Relaxed surfaces of Te3Cu2I2 (R-3m)

Miller indices refer to the conventional cell with roughly a = 4.2 Å, c = 42.5 Å. A slab's termination, or an adsorbate's site, needn't be the most stable one. Unless it was free, the lattice is the bulk crystal's, which may come from another functional.

A (0001) slab (2 Cu, 2 I and 3 Te atoms), relaxed in r2SCAN+rVV10:
7
Lattice="4.2325 0 0 -2.1162 3.6654 0 0 0 24.692" pbc="T T F"
I 0 0 7.128
Cu 2.116 1.222 7.976
Te 2.116 1.222 10.513
Te 0 0 12.346
Te 0 2.444 14.179
Cu 0 2.444 16.716
I 0 0 17.564
